Relaxed point defects in CsAuI2Br (I4/mmm)

Each is one defect in a periodic cell, named by the atoms that it adds and removes. Nearby atoms may have rearranged, and its site needn't be the most stable one. Unless it was free, the lattice is the bulk crystal's, which may come from another functional.

One interstitial Au atom (Au11Br10Cs10I20, charge +2, atomic moments summing to 0.8 μB), loosely relaxed in r2SCAN+rVV10:
51
Lattice="8.1536 -8.1536 0 0 -8.1536 -11.4495 12.2304 4.0768 -5.7248" pbc="T T T"
Br 16.302 -8.042 -14.785
Cs 16.4 -12.232 -14.276
Cs 12.255 -8.008 -14.319
Br 12.285 -12.275 -13.876
Br 12.164 -4.147 -13.906
I 6.238 -6.214 -11.559
I 6.427 -10.112 -11.487
I 14.464 -9.91 -11.522
Au 8.255 -8.201 -11.462
Au 16.382 -8.094 -11.463
I 14.533 -6.065 -11.526
I 9.933 -14.406 -11.435
Au 12.438 -12.4 -11.414
I 10.448 -10.369 -11.378
I 18.317 -6.291 -11.406
Au 12.273 -4.044 -11.446
I 10.066 -1.971 -11.391
I 10.101 -6.313 -11.281
Au 9.404 -9.349 -9.174
Br 4.392 -4.338 -8.961
Br 12.362 -3.962 -8.985
Cs 3.989 -8.202 -8.697
Cs 7.81 -12.597 -8.631
Cs 12.729 -7.807 -8.619
Cs 16.229 -3.996 -8.586
Cs 8.197 -3.904 -8.51
Cs 12.235 -0.07 -8.537
Br 16.413 -8.181 -8.121
Br 7.727 -7.725 -8.129
I 10.208 -10.166 -6.435
Au 3.967 -3.93 -5.906
I 10.458 -6.011 -5.802
I 2.105 -5.834 -5.839
Au 20.308 -4.057 -5.771
I 18.34 -2.123 -5.839
I 10.307 2.211 -5.807
I 14.109 2.152 -5.784
Au 8.016 -7.934 -5.684
Au 12.293 -4.087 -5.66
I 5.865 -2.059 -5.712
I 14.275 -5.976 -5.605
I 5.844 -5.865 -5.562
I 10.349 -2.161 -5.604
I 14.116 -2.164 -5.581
Au 8.221 -0.045 -5.647
Br 8.257 -8.152 -3.276
Br 8.255 -0.047 -3.179
Cs 8.16 -4.108 -2.91
Cs 4.044 -0.007 -2.836
Br 3.943 -4.033 -2.53
Au 4.014 -4.008 -0.074

One interstitial I atom (Au10Br10Cs10I21, charge +1), relaxed in r2SCAN+rVV10:
51
Lattice="8.1536 -8.1536 0 0 -8.1536 -11.4495 12.2304 4.0768 -5.7248" pbc="T T T"
Br 16.27 -8.176 -14.833
Cs 16.262 -12.432 -14.331
Cs 12.054 -8.215 -14.336
Br 11.738 -4.595 -13.956
Br 12.058 -12.413 -13.847
I 14.506 -9.959 -11.863
I 6.244 -10.039 -11.8
I 9.971 -14.476 -11.668
Au 16.359 -8.119 -11.553
I 14.373 -6.178 -11.584
Au 12.152 -4.17 -11.576
I 10.154 -1.942 -11.599
Au 12.337 -12.13 -11.413
I 10.078 -10.165 -11.399
Au 8.104 -8.207 -11.425
I 6.148 -6.231 -11.378
I 9.964 -6.364 -11.175
I 18.204 -6.28 -11.124
Br 12.454 -3.864 -9.149
Br 4.606 -3.548 -9.034
I 2.043 -6.094 -8.782
Cs 12.393 -8.096 -8.666
Cs 8.211 -3.918 -8.666
Cs 7.614 -11.703 -8.606
Cs 4.593 -8.694 -8.593
Cs 16.281 -4.053 -8.544
Cs 12.253 -0.034 -8.546
Br 16.272 -8.198 -8.224
Br 8.161 -8.126 -8.187
I 2.223 -5.928 -5.855
I 10.359 -5.934 -5.91
I 10.259 -10.255 -5.809
I 6.055 -6.025 -5.797
I 14.168 -6.018 -5.77
Au 12.228 -4.089 -5.773
Au 20.332 -4.117 -5.784
Au 4.095 -4.048 -5.839
I 10.291 -2.156 -5.772
I 18.381 -2.129 -5.752
Au 8.146 -0.018 -5.767
I 14.173 2.092 -5.764
I 10.32 2.177 -5.842
Au 8.169 -8.124 -5.73
I 5.952 -2.191 -5.68
I 14.087 -2.234 -5.621
Br 8.237 -8.052 -3.271
Br 8.165 0.003 -3.309
Cs 8.138 -4.055 -3.008
Cs 4.076 0.005 -3.009
Br 3.975 -4.171 -2.58
Au 4.034 -4.105 -0.118

One interstitial I atom (Au10Br10Cs10I21, charge +3), relaxed in r2SCAN+rVV10:
51
Lattice="8.1536 -8.1536 0 0 -8.1536 -11.4495 12.2304 4.0768 -5.7248" pbc="T T T"
Br 16.132 -7.929 -14.75
Cs 11.967 -7.905 -14.616
Cs 16.493 -12.57 -14.512
Br 12.263 -12.308 -14.019
Br 12.084 -4.181 -13.882
I 14.391 -9.963 -12.569
Au 12.769 -11.864 -11.621
I 1.814 -9.755 -11.456
I 10.036 -10.26 -11.398
I 6.174 -9.999 -11.431
Au 8.26 -8.328 -11.381
Au 16.132 -8.276 -11.372
I 10.203 -6.485 -11.429
Au 12.09 -4.156 -11.416
I 9.907 -2.08 -11.403
I 9.045 -13.919 -11.282
I 14.194 -6.331 -11.331
I 6.769 -6.155 -11.305
I 3.729 -6.267 -11.152
I 17.981 -6.4 -11.002
Br 5.025 -3.242 -9.23
Br 12.142 -4.088 -8.954
Cs 15.954 -3.983 -8.652
Cs 12.286 -0.153 -8.572
Cs 12.053 -8.023 -8.403
Cs 7.657 -12 -8.269
Cs 8.417 -4.178 -8.343
Cs 4.081 -8.507 -8.132
Br 16.154 -8.34 -8.149
Br 7.932 -8.222 -8.134
I 10.207 2.15 -6.097
I 2.032 -5.969 -5.987
I 5.806 -2.283 -5.873
I 10.155 -10.328 -5.788
Au 3.928 -4.137 -5.83
Au 20.025 -4.005 -5.793
I 17.974 -2.118 -5.824
Au 8.002 -8.225 -5.683
I 5.873 -6.08 -5.692
I 14.121 -6.08 -5.737
I 10.226 -2.124 -5.659
Au 8.035 -0.085 -5.704
Au 12.169 -4.104 -5.64
I 14.051 -2.236 -5.635
I 10.291 -5.968 -5.497
Br 8.136 -8.191 -3.247
Br 8.05 -0.052 -3.243
Cs 4.056 -0.192 -3.055
Cs 7.853 -3.927 -3.049
Br 3.835 -3.924 -2.492
Au 3.845 -3.855 -0.04

One interstitial I atom (Au10Br10Cs10I21, charge -1), relaxed in r2SCAN+rVV10:
51
Lattice="8.1536 -8.1536 0 0 -8.1536 -11.4495 12.2304 4.0768 -5.7248" pbc="T T T"
Br 16.417 -8.046 -14.703
I 10.324 -6.009 -14.469
Cs 15.858 -11.834 -14.303
Cs 12.648 -8.623 -14.298
Br 12.097 -12.373 -13.919
Br 12.613 -3.694 -13.798
I 6.383 -9.944 -11.651
Au 12.182 -12.297 -11.46
I 6.309 -6.14 -11.45
I 10.108 -2.005 -11.452
Au 4.111 -12.19 -11.438
I 10.192 -10.001 -11.439
Au 16.293 -8.18 -11.38
Au 8.269 -8.052 -11.377
I 14.308 -6.214 -11.442
Au 12.279 -4.034 -11.398
I 14.42 -10.049 -11.269
I 18.163 -6.312 -11.339
I 9.894 -14.574 -11.246
I 10.067 -6.247 -10.637
Br 4.085 -4.102 -9.011
Br 12.343 -3.968 -8.939
Cs 16.132 -3.867 -8.817
Cs 12.431 -0.178 -8.809
Cs 8.048 -12.145 -8.644
Cs 4.164 -8.262 -8.639
Cs 12.365 -8.329 -8.383
Cs 7.997 -3.953 -8.381
Br 7.957 -8.341 -8.165
Br 16.153 -8.325 -8.22
I 18.442 -6.008 -6.722
I 2.258 -5.885 -6.045
I 14.124 -2.197 -5.887
I 10.387 -5.931 -5.814
Au 20.226 -4.231 -5.828
Au 12.253 -4.06 -5.782
Au 8.147 -0.016 -5.76
I 10.318 -10.276 -5.715
Au 8.155 -8.153 -5.731
I 6.027 -5.994 -5.724
I 14.251 -6.014 -5.733
Au 4.103 -4.049 -5.706
I 18.324 -2.274 -5.732
I 10.299 -2.063 -5.716
I 14.022 2.012 -5.731
I 5.948 -2.204 -5.392
Br 8.357 -7.962 -3.3
Br 7.907 -0.258 -3.329
Cs 8.248 -4.166 -2.803
Cs 3.992 0.085 -2.802
Br 4.064 -4.077 -2.44

One interstitial I atom (Au10Br10Cs10I21, charge +2, atomic moments summing to 0.8 μB), relaxed in r2SCAN+rVV10:
51
Lattice="8.1536 -8.1536 0 0 -8.1536 -11.4495 12.2304 4.0768 -5.7248" pbc="T T T"
Br 16.14 -7.93 -14.784
Cs 16.449 -12.5 -14.501
Cs 12.005 -8.011 -14.505
Br 12.194 -12.177 -13.933
Br 12.121 -4.228 -13.905
I 14.46 -9.987 -12.281
Au 12.548 -11.881 -11.486
I 6.204 -10 -11.484
I 9.997 -2.027 -11.455
I 10.034 -10.223 -11.445
Au 8.24 -8.288 -11.395
Au 16.234 -8.21 -11.399
I 10.179 -6.443 -11.364
Au 12.147 -4.133 -11.446
I 9.133 -14.061 -11.269
I 14.227 -6.325 -11.334
I 6.723 -6.112 -11.329
I 3.781 -6.539 -11.217
I 18.08 -6.353 -10.96
Br 12.168 -4.033 -8.988
Br 4.66 -3.5 -9.041
Cs 15.964 -3.955 -8.642
Cs 12.295 -0.171 -8.588
Cs 12.177 -8.084 -8.475
Cs 8.283 -3.98 -8.419
Cs 7.718 -11.975 -8.336
Br 16.093 -8.302 -8.165
Br 7.944 -8.22 -8.152
Cs 4.145 -8.511 -8.129
I 10.143 2.12 -6.064
I 2.076 -5.942 -6.007
I 10.156 -10.335 -5.827
Au 3.969 -4.107 -5.82
Au 19.994 -4.064 -5.806
I 17.994 -2.097 -5.835
I 13.951 2.312 -5.779
Au 8.046 -8.18 -5.701
I 5.914 -6.046 -5.699
I 14.077 -6.041 -5.72
I 10.257 -5.935 -5.699
Au 12.15 -4.089 -5.678
I 5.858 -2.25 -5.716
I 10.247 -2.114 -5.676
Au 8.009 -0.064 -5.712
I 14.029 -2.231 -5.596
Br 8.175 -8.123 -3.258
Br 8.047 -0.01 -3.251
Cs 3.946 -0.192 -3.121
Cs 7.961 -3.993 -3.027
Br 3.838 -3.954 -2.521
Au 3.849 -3.875 -0.067

One interstitial Br atom (Au10Br11Cs10I20, charge +1), relaxed in r2SCAN+rVV10:
51
Lattice="8.1536 -8.1536 0 0 -8.1536 -11.4495 12.2304 4.0768 -5.7248" pbc="T T T"
Cs 12.168 -8.072 -14.857
Br 16.347 -7.992 -14.727
Cs 16.516 -12.322 -14.55
Br 11.987 -12.062 -13.897
Br 12.337 -4.384 -13.909
I 14.908 -10.519 -11.631
I 6.381 -9.993 -11.623
Au 4.071 -12.162 -11.453
Au 12.102 -12.012 -11.451
I 9.962 -9.749 -11.473
Br 12.231 -8.164 -11.451
Au 7.968 -7.87 -11.462
I 5.886 -6.162 -11.474
Au 12.373 -4.31 -11.456
I 6.206 -14.266 -11.443
Au 16.507 -8.448 -11.449
I 14.503 -6.582 -11.44
I 10.428 -2.012 -11.434
I 9.992 -14.358 -11.281
I 18.078 -6.313 -11.298
I 9.563 -5.795 -11.267
Br 12.474 -4.263 -9.01
Br 3.987 -3.771 -8.999
Cs 4.118 -8.237 -8.648
Cs 16.256 -3.921 -8.568
Cs 12.345 -0.083 -8.601
Cs 8.105 -12.146 -8.535
Cs 7.943 -3.996 -8.36
Br 8.1 -8.302 -8.184
Br 16.124 -8.265 -8.173
Cs 12.297 -8.226 -8.057
I 10.358 2.288 -6.056
I 2.242 -6.018 -5.904
I 10.259 -2.142 -5.829
Au 8.154 -8.221 -5.734
I 6.012 -6.126 -5.739
I 10.333 -5.917 -5.745
Au 4.088 -4.143 -5.69
Au 12.228 -4.077 -5.727
I 14.122 -2.236 -5.712
Au 8.154 0.003 -5.73
I 10.233 -10.383 -5.624
I 14.216 -5.994 -5.622
I 5.95 -2.279 -5.397
Br 8.191 -8.144 -3.287
Br 8.333 0.114 -3.286
Cs 8.205 -4.238 -2.885
Cs 3.964 0.093 -2.862
Br 4.034 -4.096 -2.45
I 1.989 -1.851 -0.115
Au 8.145 -8.079 -0.046

One interstitial Br atom (Au10Br11Cs10I20, charge +3), relaxed in r2SCAN+rVV10:
51
Lattice="8.1536 -8.1536 0 0 -8.1536 -11.4495 12.2304 4.0768 -5.7248" pbc="T T T"
I 14.199 -6.005 -16.999
Au 12.229 -4.065 -17.039
Br 16.285 -8.187 -14.696
Cs 15.947 -12.297 -14.58
Cs 12.201 -8.443 -14.505
Br 12.177 -12.289 -13.982
Br 12.361 -3.197 -13.937
I 6.272 -10.109 -11.786
I 10.134 -10.039 -11.629
Au 8.086 -8.229 -11.58
I 9.654 -2.507 -11.575
I 10.073 -14.481 -11.477
Au 12.223 -12.209 -11.522
I 14.356 -10.023 -11.534
Au 16.49 -8.387 -11.474
I 18.557 -6.666 -11.452
I 6.146 -6.238 -11.542
Au 12.332 -2.705 -11.522
I 6.219 -14.316 -11.404
Br 12.355 -6.423 -11.425
I 15.112 -6.164 -11.411
I 9.637 -6.108 -11.382
Br 4.065 -4.06 -9.053
Br 12.35 -3.033 -9.084
Cs 8.227 -11.958 -8.907
Cs 4.38 -8.342 -8.866
Cs 12.169 -8.502 -8.422
Cs 7.839 -3.956 -8.44
Cs 16.515 -4.097 -8.285
Br 8.163 -8.347 -8.184
Br 16.201 -8.211 -8.246
Cs 12.191 0.371 -8.25
I 10.227 -5.958 -6.04
I 14.006 -6.08 -5.92
Au 12.105 -4.098 -5.894
I 2.747 -6.534 -5.829
I 10.165 -2.158 -5.795
I 13.998 -2.241 -5.822
Au 8.025 -0.033 -5.796
I 10.265 -10.592 -5.65
Au 8.186 -8.358 -5.722
I 6.114 -6.138 -5.704
Au 4.143 -4.23 -5.668
Au 16.249 -0.041 -5.699
I 5.917 -2.28 -5.504
I 10.34 2.237 -5.394
Br 8.027 0.035 -3.352
Br 8.199 -8.204 -3.267
Cs 3.929 0.035 -2.953
Cs 8.283 -4.253 -2.898
Br 3.955 -4.147 -2.425

One interstitial Br atom (Au10Br11Cs10I20, charge -1), relaxed in r2SCAN+rVV10:
51
Lattice="8.1536 -8.1536 0 0 -8.1536 -11.4495 12.2304 4.0768 -5.7248" pbc="T T T"
Br 16.401 -8.054 -14.716
Br 10.265 -6.068 -14.408
Cs 16.008 -11.966 -14.304
Cs 12.531 -8.463 -14.3
Br 12.126 -12.344 -13.911
Br 12.579 -3.743 -13.833
I 6.365 -9.945 -11.631
Au 12.202 -12.27 -11.454
Au 4.104 -12.208 -11.45
I 10.175 -10.028 -11.426
I 14.444 -10.027 -11.352
Au 16.314 -8.163 -11.39
Au 8.252 -8.064 -11.398
I 14.31 -6.208 -11.441
I 6.285 -6.146 -11.421
Au 12.28 -4.04 -11.422
I 10.121 -2.005 -11.449
I 9.929 -14.551 -11.262
I 18.184 -6.302 -11.337
I 10.059 -6.252 -10.745
Br 4.091 -4.077 -9.002
Br 12.302 -4.018 -8.954
Cs 16.161 -3.922 -8.739
Cs 12.382 -0.163 -8.742
Cs 8.063 -12.167 -8.626
Cs 4.135 -8.25 -8.628
Cs 12.367 -8.289 -8.456
Cs 8.031 -3.946 -8.447
Br 7.978 -8.322 -8.17
Br 16.22 -8.253 -8.21
I 10.315 2.164 -6.551
I 2.237 -5.893 -5.981
I 10.368 -5.933 -5.837
Au 20.268 -4.198 -5.801
Au 12.236 -4.076 -5.775
I 14.103 -2.214 -5.808
I 14.086 2.05 -5.769
I 10.292 -10.289 -5.72
Au 8.156 -8.15 -5.732
I 6.025 -6.011 -5.733
I 14.233 -6.038 -5.739
Au 4.095 -4.06 -5.717
I 18.353 -2.235 -5.745
I 10.275 -2.08 -5.723
Au 8.133 -0.024 -5.739
I 5.947 -2.216 -5.468
Br 8.328 -7.97 -3.295
Br 7.868 -0.273 -3.316
Cs 8.236 -4.143 -2.822
Cs 4.022 0.088 -2.828
Br 4.072 -4.096 -2.453

One interstitial Br atom (Au10Br11Cs10I20, charge +2, atomic moments summing to 0.8 μB), relaxed in r2SCAN+rVV10:
51
Lattice="8.1536 -8.1536 0 0 -8.1536 -11.4495 12.2304 4.0768 -5.7248" pbc="T T T"
Cs 12.184 -8.087 -14.867
Br 16.347 -8.002 -14.728
Cs 16.499 -12.3 -14.592
Br 12.045 -12.033 -13.902
Br 12.304 -4.398 -13.912
I 14.915 -10.556 -11.605
I 6.403 -10.013 -11.612
Au 4.088 -12.163 -11.455
Au 12.153 -11.987 -11.453
I 9.98 -9.775 -11.489
Br 12.232 -8.164 -11.453
Au 8.007 -7.889 -11.472
I 5.928 -6.185 -11.468
Au 12.32 -4.333 -11.456
I 6.257 -14.247 -11.43
Au 16.462 -8.429 -11.44
I 14.482 -6.549 -11.424
I 10.381 -1.99 -11.438
I 10.03 -14.33 -11.301
I 18.063 -6.302 -11.303
I 9.551 -5.757 -11.297
Br 12.419 -4.289 -9.007
Br 4.016 -3.758 -8.998
Cs 4.112 -8.253 -8.661
Cs 12.344 -0.078 -8.603
Cs 8.113 -12.129 -8.521
Cs 16.264 -3.927 -8.546
Cs 7.957 -4.017 -8.319
Br 8.102 -8.295 -8.182
Br 16.134 -8.261 -8.174
Cs 12.283 -8.217 -8.053
I 10.371 2.276 -6.038
I 2.202 -6.046 -5.886
I 10.274 -2.143 -5.838
Au 8.138 -8.22 -5.731
I 5.971 -6.137 -5.744
I 10.323 -5.922 -5.716
Au 4.062 -4.15 -5.687
Au 12.229 -4.075 -5.728
I 14.131 -2.224 -5.739
Au 8.154 0.004 -5.73
I 10.242 -10.369 -5.614
I 14.193 -5.999 -5.611
I 5.94 -2.271 -5.414
Br 8.164 -8.142 -3.283
Br 8.324 0.111 -3.287
Cs 8.197 -4.236 -2.909
Cs 3.964 0.088 -2.862
Br 4.063 -4.1 -2.453
I 1.981 -1.863 -0.126
Au 8.171 -8.074 -0.048

Cs in place of one Au atom (Au9Br10Cs11I20, charge +2), loosely relaxed in r2SCAN+rVV10:
50
Lattice="8.1536 -8.1536 0 0 -8.1536 -11.4495 12.2304 4.0768 -5.7248" pbc="T T T"
I 18.097 -10 -17.143
Br 16.313 -8.107 -14.673
Cs 16.24 -12.231 -14.29
Cs 12.281 -8.224 -14.292
Br 12.506 -11.973 -13.895
Br 12.305 -4.046 -13.891
I 10.147 -9.935 -11.477
Au 16.358 -8.151 -11.509
Au 8.24 -8.058 -11.487
I 14.429 -6.26 -11.531
I 10.106 -6.173 -11.541
I 10.095 -1.924 -11.512
I 10.492 -13.961 -11.411
Au 12.43 -12.03 -11.4
I 6.366 -9.933 -11.424
I 18.271 -6.254 -11.432
I 6.332 -6.184 -11.445
Au 12.288 -4.062 -11.436
I 14.445 -10.092 -11.205
Br 12.241 -4.105 -8.986
Br 4.255 -3.868 -8.902
Cs 8.238 -12.052 -8.57
Cs 12.147 -8.033 -8.632
Cs 16.147 -4.17 -8.648
Cs 12.144 -0.181 -8.608
Cs 4.239 -8.06 -8.53
Cs 8.237 -4.203 -8.547
Br 16.126 -8.369 -8.276
Br 8.14 -8.132 -8.191
I 5.942 -2.138 -5.969
I 14.012 -2.302 -5.751
Au 7.955 -0.204 -5.777
I 9.889 1.728 -5.763
I 10.279 -10.317 -5.668
Au 8.095 -8.169 -5.741
I 2.116 -5.974 -5.747
I 14.053 -6.05 -5.734
Au 12.143 -4.179 -5.692
Au 4.028 -4.077 -5.67
I 10.238 -2.301 -5.7
Cs 12.226 4.074 -5.725
I 10.277 -6.06 -5.639
I 5.945 -5.98 -5.646
Br 8.069 -8.19 -3.286
Br 7.872 -0.265 -3.283
Cs 8.108 -4.008 -2.885
Cs 4.144 -0.008 -2.891
Br 4.07 -4.123 -2.511
Au 4.075 -4.078 -0.005
I 2.288 -2.23 -0.046

Cs in place of one Au atom (Au9Br10Cs11I20, charge -2), loosely relaxed in r2SCAN+rVV10:
50
Lattice="8.1536 -8.1536 0 0 -8.1536 -11.4495 12.2304 4.0768 -5.7248" pbc="T T T"
Cs 16.267 -12.206 -14.269
Cs 12.303 -8.168 -14.274
Br 16.531 -7.997 -14.228
Br 12.372 -12.137 -13.905
Br 12.059 -4.359 -13.904
I 6.319 -10.057 -11.566
I 14.431 -10.053 -11.523
I 10.127 -10.009 -11.452
Au 8.182 -8.137 -11.467
Au 12.429 -12.047 -11.372
I 2.384 -10.319 -11.408
Au 16.371 -8.141 -11.373
I 14.364 -6.269 -11.356
I 6.251 -6.239 -11.412
Au 12.243 -4.117 -11.424
I 10.082 -2.003 -11.359
I 10.053 -6.24 -11.325
I 10.412 -13.962 -10.985
I 18.308 -6.233 -10.978
Br 12.334 -4.016 -8.943
Br 4.434 -3.715 -8.848
Cs 16.112 -3.878 -8.726
Cs 12.431 -0.224 -8.689
Cs 12.249 -8.16 -8.596
Cs 8.132 -4.073 -8.579
Cs 7.945 -12.014 -8.49
Cs 4.276 -8.369 -8.45
Br 15.937 -8.527 -8.322
Br 8.051 -8.224 -8.234
I 2.087 -6.003 -6.208
I 9.965 1.743 -6.198
I 10.286 -10.246 -5.818
Au 8.145 -8.117 -5.754
I 6.014 -5.978 -5.827
I 10.326 -5.983 -5.849
I 14.132 -5.991 -5.767
Au 4.017 -4.091 -5.801
I 18.016 -1.91 -5.789
Au 7.956 -0.182 -5.802
Au 12.199 -4.094 -5.711
I 10.256 -2.221 -5.723
Cs 12.231 4.071 -5.724
I 5.955 -2.174 -5.649
I 14.056 -2.17 -5.618
Br 8.325 -7.88 -3.272
Br 8.006 -0.094 -3.272
Br 3.832 -4.261 -2.957
Cs 8.088 -4.065 -2.898
Cs 4.117 -0.006 -2.908
Au 4.082 -4.078 -0.01

Cs in place of one Au atom (Au9Br10Cs11I20, charge +1, atomic moments summing to 0.8 μB), loosely relaxed in r2SCAN+rVV10:
50
Lattice="8.1536 -8.1536 0 0 -8.1536 -11.4495 12.2304 4.0768 -5.7248" pbc="T T T"
I 18.118 -9.987 -17.146
Br 16.298 -8.137 -14.617
Cs 16.237 -12.22 -14.301
Cs 12.285 -8.221 -14.3
Br 12.49 -11.987 -13.913
Br 12.283 -4.07 -13.897
I 10.147 -9.948 -11.466
Au 8.24 -8.064 -11.476
Au 16.359 -8.139 -11.496
I 14.422 -6.261 -11.509
I 10.116 -6.186 -11.508
I 10.073 -1.931 -11.518
I 10.48 -13.974 -11.417
Au 12.428 -12.032 -11.401
I 6.358 -9.938 -11.418
I 6.333 -6.179 -11.442
I 18.282 -6.229 -11.42
Au 12.267 -4.075 -11.436
I 14.427 -10.069 -11.344
Br 12.218 -4.112 -8.983
Br 4.269 -3.866 -8.886
Cs 8.244 -12.063 -8.557
Cs 12.2 -8.103 -8.608
Cs 16.16 -4.165 -8.644
Cs 8.183 -4.13 -8.57
Cs 12.138 -0.172 -8.622
Cs 4.226 -8.067 -8.533
Br 16.109 -8.373 -8.292
Br 8.162 -8.123 -8.196
I 2.107 -6.001 -5.762
I 14.014 -2.296 -5.765
I 5.96 -2.16 -5.828
Au 7.957 -0.202 -5.777
I 9.902 1.739 -5.763
I 10.303 -10.309 -5.661
Au 8.116 -8.157 -5.742
I 14.053 -6.054 -5.734
I 5.955 -5.979 -5.669
I 10.266 -6.048 -5.667
Au 12.142 -4.174 -5.702
Au 4.028 -4.09 -5.682
I 10.241 -2.285 -5.708
Cs 12.228 4.073 -5.726
Br 8.097 -8.166 -3.282
Br 7.889 -0.25 -3.266
Cs 8.101 -4.012 -2.878
Cs 4.145 -0.016 -2.879
Br 4.086 -4.094 -2.566
Au 4.074 -4.079 -0.004
I 2.266 -2.244 -0.036

Cs in place of one Au atom (Au9Br10Cs11I20, charge -1, atomic moments summing to 0.8 μB), loosely relaxed in r2SCAN+rVV10:
50
Lattice="8.1536 -8.1536 0 0 -8.1536 -11.4495 12.2304 4.0768 -5.7248" pbc="T T T"
Br 16.424 -8.123 -14.359
Cs 16.257 -12.243 -14.29
Cs 12.275 -8.199 -14.276
Br 12.372 -12.126 -13.882
Br 12.062 -4.335 -13.905
I 14.408 -10.067 -11.515
I 6.316 -10.015 -11.541
Au 12.425 -12.044 -11.352
I 2.325 -10.359 -11.394
I 10.113 -9.998 -11.434
Au 8.195 -8.121 -11.444
Au 16.367 -8.142 -11.434
I 14.394 -6.273 -11.403
I 6.281 -6.237 -11.395
Au 12.229 -4.12 -11.441
I 10.081 -1.963 -11.432
I 10.071 -6.239 -11.315
I 18.3 -6.212 -11.075
I 10.452 -13.982 -11.016
Br 12.302 -4.02 -8.977
Br 4.421 -3.711 -8.832
Cs 16.114 -3.879 -8.716
Cs 12.416 -0.21 -8.684
Cs 12.26 -8.17 -8.597
Cs 8.122 -4.064 -8.58
Cs 7.965 -12.025 -8.495
Cs 4.27 -8.356 -8.463
Br 15.953 -8.526 -8.342
Br 8.08 -8.216 -8.199
I 9.923 1.752 -6.168
I 2.086 -6.016 -6.107
I 10.309 -5.992 -5.861
I 5.985 -5.971 -5.779
I 14.107 -5.994 -5.781
I 18.067 -1.874 -5.8
Au 7.958 -0.191 -5.824
I 10.295 -10.279 -5.743
Au 8.155 -8.114 -5.735
Au 4.02 -4.091 -5.742
Au 12.188 -4.116 -5.733
I 5.976 -2.162 -5.659
I 10.273 -2.238 -5.745
Cs 12.23 4.069 -5.723
I 14.056 -2.213 -5.638
Br 8.319 -7.901 -3.271
Br 8.007 -0.104 -3.295
Cs 8.115 -4.034 -2.898
Cs 4.127 0.021 -2.889
Br 3.957 -4.117 -2.825
Au 4.077 -4.082 -0.007

Cs in place of one I atom (Au10Br10Cs11I19, charge +2), relaxed in r2SCAN+rVV10:
50
Lattice="8.1536 -8.1536 0 0 -8.1536 -11.4495 12.2304 4.0768 -5.7248" pbc="T T T"
Br 16.278 -8.024 -14.774
Cs 16.435 -12.246 -14.311
Cs 12.245 -8.179 -14.222
Br 11.868 -12.524 -13.881
Br 12.157 -4.271 -13.945
I 6.162 -9.988 -11.573
I 14.558 -10.004 -11.585
Au 12.248 -12.105 -11.512
I 9.988 -10.152 -11.46
Au 8.066 -8.154 -11.485
I 6.099 -6.203 -11.453
Au 12.295 -4.101 -11.494
I 10.203 -1.96 -11.481
Au 16.417 -8.134 -11.385
I 9.976 -6.318 -11.415
I 14.432 -6.196 -11.415
I 18.285 -6.289 -10.953
Cs 2.042 -6.391 -10.282
Br 4.219 -3.808 -9.063
Br 12.349 -4.037 -9.043
Cs 12.28 -8.123 -8.675
Cs 8.225 -4.068 -8.654
Cs 16.188 -3.904 -8.574
Cs 12.406 -0.276 -8.64
Cs 7.796 -11.811 -8.395
Cs 4.594 -8.527 -8.248
Br 16.207 -8.248 -8.172
Br 8.226 -8.138 -8.177
I 2.274 -5.921 -6.128
Au 20.03 -4.314 -6.111
I 10.438 -5.931 -5.865
I 13.875 2.14 -5.872
I 10.323 -10.278 -5.771
Au 4.135 -4.065 -5.803
I 6.061 -2.188 -5.835
Au 8.285 -8.083 -5.711
I 6.089 -6.017 -5.703
I 14.219 -5.904 -5.735
Au 12.31 -4.046 -5.719
I 10.39 -2.197 -5.743
Au 8.086 -0.069 -5.705
I 10.126 1.789 -5.706
I 14.184 -2.151 -5.557
Br 8.41 -7.947 -3.252
Br 8.096 -0.056 -3.234
Cs 4.19 -0.062 -3.067
Cs 8.106 -3.976 -2.997
Br 3.994 -4.02 -2.524
I 6.389 -6.202 -0.089
Au 3.996 -3.961 -0.061

Cs in place of one I atom (Au10Br10Cs11I19, charge +1, atomic moments summing to 0.8 μB), loosely relaxed in r2SCAN+rVV10:
50
Lattice="8.1536 -8.1536 0 0 -8.1536 -11.4495 12.2304 4.0768 -5.7248" pbc="T T T"
Br 16.325 -8.101 -14.761
Cs 16.478 -12.325 -14.366
Cs 12.186 -8.049 -14.346
Br 11.811 -12.61 -13.861
Br 12.136 -4.272 -13.929
I 14.532 -10.001 -11.771
I 6.196 -10.028 -11.582
Au 12.282 -12.105 -11.524
I 10.005 -10.142 -11.469
Au 8.08 -8.168 -11.472
Au 12.276 -4.116 -11.473
I 10.189 -1.967 -11.454
I 6.507 -14.314 -11.449
Au 16.39 -8.152 -11.424
I 9.973 -6.308 -11.365
I 6.119 -6.23 -11.449
I 14.408 -6.212 -11.421
I 18.241 -6.313 -10.946
Cs 2.059 -6.23 -10.119
Br 4.344 -3.723 -9.082
Br 12.383 -3.996 -9.025
Cs 12.295 -8.108 -8.647
Cs 8.175 -3.999 -8.637
Cs 16.273 -3.893 -8.517
Cs 12.451 -0.135 -8.538
Cs 7.736 -11.805 -8.37
Cs 4.55 -8.598 -8.303
Br 16.145 -8.339 -8.22
Br 8.189 -8.161 -8.2
I 2.233 -5.955 -6.173
Au 20.231 -4.21 -5.96
I 10.381 -5.931 -5.87
Au 4.091 -4.084 -5.856
I 10.135 1.937 -5.884
I 10.304 -10.297 -5.776
I 6.055 -6.001 -5.774
Au 8.101 -0.081 -5.752
Au 8.206 -8.13 -5.736
I 14.174 -5.975 -5.744
Au 12.273 -4.069 -5.712
I 5.963 -2.191 -5.736
I 10.366 -2.168 -5.743
I 14.165 -2.2 -5.528
Br 8.271 -8.047 -3.283
Br 8.109 -0.065 -3.275
Cs 8.073 -4.011 -3.007
Cs 4.11 -0.067 -3.023
Br 4.051 -4.135 -2.511
I 1.914 -1.728 -0.072
Au 4.079 -4.062 -0.049
